Computed properties of SrAuPb2Ge (I4mm)

This crystal was built from SrAuIn2Ge (I4mm; itself a constructed crystal) by replacing In by Pb.

Method
VASP relaxed the cell in r2SCAN, with PBE PAW potentials (Ge_d, Sr_sv, Au, Pb_d), a 500 eV cutoff, Gaussian smearing of 0.1 eV. That geometry also served for LDA (VASP). A copy was also relaxed with PBEsol (GPAW) and the machine-learned potential PET-OMAD-S.

Computing times, on virtual CPUs of a shared Intel Xeon server
Method | k-points | One run
r2SCAN (VASP) | 8×8×8 | not given
r2SCAN (GPAW) | 8×8×8 | 5.3 min on 4 CPUs
PBEsol (GPAW) | 8×8×8 | 2.9 min on 2 CPUs
LDA (VASP) | 8×8×8 | not given
HSE06 (VASP) | 8×8×8 | not given
PET-OMAD-S | n/a | under 1 s on 1 CPU
One run is the wall time to compute the 5-atom cell from scratch, at fixed geometry with those k-points, plus any analysis of its bands, orbitals and charges, which differs between methods. HSE06 (VASP) takes its exact exchange from every second k-point along each axis.

The density of states is a broadened average over interpolated bands, and can be 20% or more from the value at the Fermi level itself.

Properties
Property | r2SCAN | PBEsol | PET-OMAD-S | LDA
Formation energy (eV/atom) | −0.370 | −0.344 | −0.353 | n/a
Volume per atom (Å³) | 27.68 | 26.96 | 27.14 | n/a
Bulk modulus (GPa) | n/a | n/a | 50 | n/a
Density of states at E_F (states/eV per atom) | 0.36 | 0.40 | n/a | 0.43

It has no band gap in r2SCAN. It has none in HSE06 either. BEEF-vdW in the program VASP disagrees on the volume per atom, giving 29.89 Å³. TM in the program VASP has no result, as its relaxation didn't settle in 14 steps.

Stability
At 0 K, PET-OMAD-S finds no imaginary vibration in a supercell of 40 atoms.

Structure
Tetragonal, I4mm (No. 107), with a = 4.935 Å, c = 11.364 Å
Ge 2a (0, 0, 0.3959)
Sr 2a (0, 0, 0.9988)
Pb 4b (0, 1/2, 0.2525)
Au 2a (0, 0, 0.6131)